Relaxed structures: Ni(111) on SrMoO4(112) (scheelite structure)

The metal film is strained to fit the substrate, and the learned potential PET-MAD placed it. DFT then relaxed the substrate's upper half and the film's two nearest planes, with the rest of the film rigid.

The substrate's slab alone (12 Mo, 48 O and 12 Sr atoms), relaxed in r2SCAN+rVV10:
72
Lattice="-7.6151 7.0613 0 -7.6151 -7.0613 0 0 0 27.9271" pbc="T T F"
O -9.287 -0.771 5.5
O -1.672 -0.771 5.5
O -8.986 -4.62 6.338
O -8.986 2.441 6.338
O -7.15 -2.454 6.569
O -7.15 4.608 6.569
O -6.095 -5.081 6.823
O -6.095 1.98 6.823
Mo -7.544 -4.057 7.159
Mo -9.571 -0.568 7.163
Mo -1.956 -0.568 7.163
Sr -11.322 2.868 7.239
Sr -3.707 2.868 7.239
Mo -7.544 3.004 7.159
Sr -13.449 -0.481 7.258
Sr -5.834 -0.481 7.258
O -11.066 0.44 7.301
O -3.451 0.44 7.301
O -10.024 -2.161 7.852
O -2.409 -2.161 7.852
O -8.104 0.089 7.988
O -0.489 0.089 7.988
O -5.301 -2.66 8.649
O -5.301 4.401 8.649
O -7.912 -4.037 8.914
O -7.912 3.024 8.914
O -12.864 0.282 9.538
O -5.249 0.282 9.538
O -11.057 2.499 9.691
O -3.442 2.499 9.691
O -9.989 -0.118 10.152
O -2.374 -0.118 10.152
Sr -7.615 -6.159 10.372
Sr -9.519 -2.629 10.372
Mo -5.711 -2.628 10.372
Mo -11.423 0.902 10.372
Sr -7.615 0.902 10.372
Mo -3.808 0.902 10.372
Sr -9.519 4.433 10.372
Mo -5.711 4.433 10.372
O -7.131 -1.6 10.598
O -7.131 5.461 10.598
O -6.075 -4.222 11.068
O -6.075 2.84 11.068
O -11.883 -2.009 11.204
O -4.268 -2.009 11.204
O -9.222 -4.749 11.831
O -9.222 2.312 11.831
O -11.832 0.934 12.095
O -4.216 0.934 12.095
O -9.023 -1.814 12.756
O -9.023 5.247 12.756
O -14.722 0.436 12.896
O -7.106 0.436 12.896
Sr -5.809 -4.592 13.512
O -6.064 -2.163 13.453
Sr -11.295 -1.245 13.484
Sr -3.68 -1.246 13.484
Sr -5.809 2.469 13.512
O -6.063 4.898 13.453
Mo -9.588 -4.73 13.586
Mo -7.559 -1.157 13.585
Mo -9.588 2.331 13.586
Mo -7.559 5.904 13.585
O -11.036 -3.705 13.923
O -11.036 3.356 13.923
O -9.982 0.728 14.176
O -2.367 0.728 14.176
O -8.147 -4.168 14.406
O -8.147 2.893 14.406
O -7.85 -0.954 15.246
O -7.85 6.108 15.246

The strained film alone (80 Ni atoms), relaxed in r2SCAN+rVV10:
80
Lattice="-7.6151 7.0613 0 -7.6151 -7.0613 0 0 0 27.9271" pbc="T T F"
Ni -7.165 -5.718 17.596
Ni -9.45 -5.011 17.596
Ni -5.262 -3.952 17.596
Ni -7.546 -3.246 17.596
Ni -9.831 -2.54 17.596
Ni -3.358 -2.187 17.596
Ni -12.115 -1.834 17.596
Ni -5.642 -1.481 17.596
Ni -7.927 -0.775 17.596
Ni -1.454 -0.422 17.596
Ni -10.211 -0.069 17.596
Ni -3.739 0.285 17.596
Ni -12.496 0.638 17.596
Ni -6.023 0.991 17.596
Ni -8.308 1.697 17.596
Ni -10.592 2.403 17.596
Ni -4.119 2.756 17.596
Ni -6.404 3.462 17.596
Ni -8.688 4.168 17.596
Ni -6.785 5.934 17.596
Ni -5.783 -5.3 19.554
Ni -8.068 -4.594 19.554
Ni -10.352 -3.888 19.554
Ni -3.879 -3.535 19.554
Ni -6.164 -2.829 19.554
Ni -8.448 -2.123 19.554
Ni -1.976 -1.77 19.554
Ni -10.733 -1.417 19.554
Ni -4.26 -1.064 19.554
Ni -13.018 -0.711 19.554
Ni -6.545 -0.358 19.554
Ni -0.072 -0.004 19.554
Ni -8.829 0.349 19.554
Ni -2.356 0.702 19.554
Ni -11.114 1.055 19.554
Ni -4.641 1.408 19.554
Ni -6.925 2.114 19.554
Ni -9.21 2.82 19.554
Ni -5.022 3.879 19.554
Ni -7.306 4.585 19.554
Ni -8.595 -5.942 21.518
Ni -6.691 -4.176 21.518
Ni -8.976 -3.47 21.518
Ni -11.26 -2.764 21.518
Ni -4.788 -2.411 21.518
Ni -7.072 -1.705 21.518
Ni -9.357 -0.999 21.518
Ni -2.884 -0.646 21.518
Ni -11.641 -0.293 21.518
Ni -5.168 0.06 21.518
Ni -13.926 0.413 21.518
Ni -7.453 0.766 21.518
Ni -9.737 1.473 21.518
Ni -3.265 1.826 21.518
Ni -12.022 2.179 21.518
Ni -5.549 2.532 21.518
Ni -7.834 3.238 21.518
Ni -10.118 3.944 21.518
Ni -5.93 5.003 21.518
Ni -8.214 5.709 21.518
Ni -7.199 -5.589 23.52
Ni -9.484 -4.883 23.52
Ni -5.295 -3.823 23.52
Ni -7.58 -3.117 23.52
Ni -9.864 -2.411 23.52
Ni -3.391 -2.058 23.52
Ni -12.149 -1.705 23.52
Ni -5.676 -1.352 23.52
Ni -7.96 -0.646 23.52
Ni -1.488 -0.293 23.52
Ni -10.245 0.06 23.52
Ni -3.772 0.413 23.52
Ni -12.53 0.766 23.52
Ni -6.057 1.12 23.52
Ni -8.341 1.826 23.52
Ni -10.626 2.532 23.52
Ni -4.153 2.885 23.52
Ni -6.437 3.591 23.52
Ni -8.722 4.297 23.52
Ni -6.818 6.062 23.52
